Relaxed crystal structures

Na2TlGdO4 (Fmmm), relaxed in r2SCAN:
{"group": "Fmmm", "cell": {"a": 6.725, "b": 9.683, "c": 13.539}, "sites": [["Na", "8e", 0.25, 0.25, 0], ["Na", "8i", 0, 0, 0.114], ["Tl", "8f", 0.25, 0.25, 0.25], ["Gd", "8i", 0, 0, 0.3758], ["O", "8d", 0.25, 0, 0.25], ["O", "8g", 0.2785, 0, 0], ["O", "16m", 0, 0.2418, 0.363]]}

Na5TlO4 (Pmmn), relaxed in r2SCAN:
{"group": "Pmmn", "origin": 2, "cell": {"a": 7.417, "b": 7.687, "c": 5.489}, "sites": [["Tl", "2a", 0.25, 0.25, 0.2212], ["Na", "2b", 0.25, 0.75, 0.7996], ["Na", "8g", 0.5087, 0.5542, 0.2543], ["O", "4e", 0.25, 0.4917, 0.0116], ["O", "4f", 0.4962, 0.25, 0.4308]]}

K5TlO4 (Pmmn), relaxed in r2SCAN:
{"group": "Pmmn", "origin": 2, "cell": {"a": 8.194, "b": 8.435, "c": 6.255}, "sites": [["Tl", "2a", 0.25, 0.25, 0.2143], ["K", "2b", 0.25, 0.75, 0.8281], ["K", "8g", 0.5112, 0.5572, 0.2587], ["O", "4e", 0.25, 0.4732, 0.0296], ["O", "4f", 0.4779, 0.25, 0.3976]]}

Rb5TlO4 (Pmmn), relaxed in r2SCAN:
{"group": "Pmmn", "origin": 2, "cell": {"a": 8.413, "b": 8.856, "c": 6.612}, "sites": [["Tl", "2a", 0.25, 0.25, 0.2122], ["Rb", "2b", 0.25, 0.75, 0.846], ["Rb", "8g", 0.5126, 0.5577, 0.2605], ["O", "4e", 0.25, 0.4636, 0.0365], ["O", "4f", 0.4734, 0.25, 0.3855]]}

Rb5TlO4 (P21/m), relaxed in r2SCAN:
{"group": "P2_1/m", "cell": {"a": 6.693, "b": 9.01, "c": 7.754, "beta": 107.21}, "sites": [["Rb", "2e", 0.1345, 0.25, 0.2731], ["Rb", "4f", 0.2887, 0.5648, 0.5648], ["Rb", "4f", 0.2948, 0.5633, 0.0813], ["Tl", "2e", 0.2119, 0.25, 0.8007], ["O", "2e", 0.4144, 0.25, 0.6182], ["O", "2e", 0.433, 0.25, 0.0816], ["O", "4f", 0.0319, 0.0444, 0.7558]]}

Rb2Na3TlO4 (Ibam), relaxed in r2SCAN:
{"group": "Ibam", "cell": {"a": 5.651, "b": 11.119, "c": 12.178}, "sites": [["Tl", "4a", 0, 0, 0.25], ["Na", "4b", 0.5, 0, 0.25], ["Na", "8g", 0, 0.2609, 0.25], ["Rb", "8j", 0.7805, 0.1266, 0], ["O", "16k", 0.2312, 0.1206, 0.1587]]}

K2Na3TlO4 (Ibam), relaxed in r2SCAN:
{"group": "Ibam", "cell": {"a": 5.76, "b": 11.291, "c": 12.144}, "sites": [["Tl", "4a", 0, 0, 0.25], ["Na", "4b", 0.5, 0, 0.25], ["Na", "8g", 0, 0.2641, 0.25], ["K", "8j", 0.9223, 0.1536, 0], ["O", "16k", 0.225, 0.1234, 0.1624]]}

Rb4NaTlO4 (P21212), relaxed in r2SCAN:
{"group": "P2_12_12", "cell": {"a": 6.227, "b": 10.763, "c": 6.44}, "sites": [["Tl", "2a", 0, 0, 0.7757], ["Na", "2b", 0, 0.5, 0.2746], ["Rb", "4c", 0.8364, 0.3485, 0.8681], ["Rb", "4c", 0.6736, 0.6563, 0.6323], ["O", "4c", 0.7536, 0.0984, 0.9506], ["O", "4c", 0.7829, 0.9007, 0.5602]]}

Rb5TlO4 (P-1), relaxed in r2SCAN:
{"group": "P-1", "cell": {"a": 6.721, "b": 7.823, "c": 8.971, "alpha": 83.27, "beta": 89.26, "gamma": 72.85}, "sites": [["Rb", "2i", 0.135, 0.2167, 0.2571], ["Rb", "2i", 0.2714, 0.9732, 0.9168], ["Rb", "2i", 0.2791, 0.4157, 0.5765], ["Rb", "2i", 0.3036, 0.897, 0.5549], ["Rb", "2i", 0.306, 0.4192, 0.9507], ["Tl", "2i", 0.2128, 0.6994, 0.2422], ["O", "2i", 0.0162, 0.7671, 0.436], ["O", "2i", 0.0427, 0.7307, 0.0305], ["O", "2i", 0.4161, 0.8782, 0.2322], ["O", "2i", 0.4281, 0.419, 0.2689]]}

Rb5TlO4 (Cmc21), relaxed in r2SCAN:
{"group": "Cmc2_1", "cell": {"a": 9.007, "b": 15.273, "c": 7.178}, "sites": [["Tl", "4a", 0, 0.3338, 0.25], ["Rb", "4a", 0, 0.1338, 0.5255], ["Rb", "8b", 0.2364, 0.4392, 0.5544], ["Rb", "8b", 0.3129, 0.2326, 0.3627], ["O", "4a", 0, 0.3171, 0.5562], ["O", "4a", 0, 0.1942, 0.1531], ["O", "8b", 0.2135, 0.389, 0.1719]]}

Rb5TlO4 (P21212), relaxed in r2SCAN:
{"group": "P2_12_12", "cell": {"a": 6.944, "b": 10.418, "c": 6.616}, "sites": [["Tl", "2a", 0, 0, 0.7766], ["Rb", "2b", 0, 0.5, 0.2972], ["Rb", "4c", 0.8343, 0.3385, 0.8446], ["Rb", "4c", 0.6688, 0.6464, 0.6464], ["O", "4c", 0.776, 0.0907, 0.9595], ["O", "4c", 0.8334, 0.8794, 0.561]]}
